Relaxed surfaces of PrTh3 (Pm-3m)

Miller indices refer to the conventional cell with roughly a = 5.1 Å. A slab's termination, or an adsorbate's site, needn't be the most stable one. Unless it was free, the lattice is the bulk crystal's, which may come from another functional.

A (111) slab (5 Pr and 15 Th atoms), relaxed in r2SCAN:
20
Lattice="7.1958 0 0 3.5979 6.2318 0 0 0 27.3707" pbc="T T F"
Pr 0 0 7.802
Th 5.441 3.141 7.907
Th 8.951 3.141 7.907
Th 7.196 6.181 7.907
Th 1.797 1.038 10.718
Th 5.399 1.038 10.718
Th 3.598 4.157 10.718
Pr 7.196 4.155 10.841
Pr 3.598 2.077 13.685
Th 7.196 2.077 13.685
Th 5.397 5.193 13.685
Th 8.995 5.193 13.685
Pr 0 0 16.53
Th 5.399 3.117 16.652
Th 8.993 3.117 16.652
Th 7.196 6.23 16.652
Th 1.755 1.013 19.464
Th 5.441 1.013 19.464
Th 3.598 4.205 19.464
Pr 7.196 4.155 19.569

A (100) slab (3 Pr and 9 Th atoms), relaxed in r2SCAN with the first 4 atoms held:
12
Lattice="5.0882 0 0 0 5.0882 0 0 0 28.3405" pbc="T T F"
Pr 0 0 12.898
Th 2.544 2.544 12.898
Th 2.544 0 15.442
Th 0 2.544 15.442
Pr 0 0 7.864
Th 2.544 2.544 7.957
Th 2.544 0 10.355
Th 0 2.544 10.355
Pr 0 0 17.994
Th 2.544 2.544 18.033
Th 2.544 0 20.496
Th 0 2.544 20.496

A (110) slab (8 Pr and 24 Th atoms), relaxed in r2SCAN:
32
Lattice="7.1958 0 0 0 10.1764 0 0 0 30.0117" pbc="T T F"
Pr 0 0 7.95
Th 3.598 0 8.087
Th 1.834 2.488 9.665
Th 5.362 2.488 9.665
Th 1.834 7.688 9.665
Th 5.362 7.688 9.665
Th 0 0 11.449
Th 0 5.088 11.369
Pr 3.598 5.088 11.42
Pr 3.598 0 11.605
Th 1.784 2.554 13.217
Th 5.412 2.554 13.217
Th 1.784 7.622 13.217
Th 5.412 7.622 13.217
Pr 0 0 14.999
Th 3.598 0 15.039
Pr 0 5.088 15.013
Th 3.598 5.088 14.973
Th 1.784 2.534 16.794
Th 5.412 2.534 16.794
Th 1.784 7.642 16.794
Th 5.412 7.642 16.794
Pr 3.598 5.088 18.406
Th 0 0 18.643
Pr 3.598 0 18.592
Th 0 5.088 18.563
Th 1.834 2.6 20.347
Th 5.362 2.6 20.347
Th 1.834 7.576 20.347
Th 5.362 7.576 20.347
Th 3.598 5.088 21.925
Pr 0 5.088 22.061

A (221) slab (14 Pr and 42 Th atoms), relaxed in r2SCAN:
56
Lattice="7.1958 0 0 0 21.5875 0 0 0 27.4925" pbc="T T F"
Th 1.554 1.838 8.013
Th 5.642 1.838 8.013
Pr 3.598 20.531 8.58
Th 0 20.329 8.728
Pr 0 9.743 8.811
Th 3.598 9.701 8.962
Th 1.741 17.419 9.545
Th 5.455 17.419 9.545
Th 1.89 6.752 9.626
Th 5.306 6.752 9.626
Pr 3.598 3.517 10.334
Pr 0 14.248 10.255
Th 3.598 14.285 10.318
Th 0 3.832 10.419
Th 1.756 0.581 11.211
Th 5.44 0.581 11.211
Th 1.836 11.332 11.306
Th 5.36 11.332 11.306
Th 3.598 19.192 11.885
Th 0 8.39 12.099
Pr 0 19.166 12.153
Pr 3.598 8.388 12.353
Th 1.785 16.122 12.764
Th 5.411 16.122 12.764
Th 1.835 5.398 12.935
Th 5.361 5.398 12.935
Pr 0 2.399 13.746
Th 3.598 2.399 13.746
Th 0 13.192 13.746
Pr 3.598 13.192 13.746
Th 1.835 20.987 14.557
Th 5.361 20.987 14.557
Th 1.785 10.263 14.728
Th 5.411 10.263 14.728
Pr 3.598 17.997 15.139
Pr 0 7.219 15.34
Th 0 17.995 15.393
Th 3.598 7.193 15.607
Th 1.836 15.053 16.187
Th 5.36 15.053 16.187
Th 1.756 4.216 16.282
Th 5.44 4.216 16.282
Th 0 0.965 17.074
Pr 3.598 1.28 17.159
Pr 0 12.137 17.237
Th 3.598 12.1 17.174
Th 1.741 8.965 17.947
Th 5.455 8.965 17.947
Th 1.89 19.633 17.866
Th 5.306 19.633 17.866
Th 3.598 16.684 18.531
Pr 0 16.642 18.682
Th 0 6.055 18.764
Pr 3.598 5.854 18.913
Th 1.554 2.959 19.479
Th 5.642 2.959 19.479
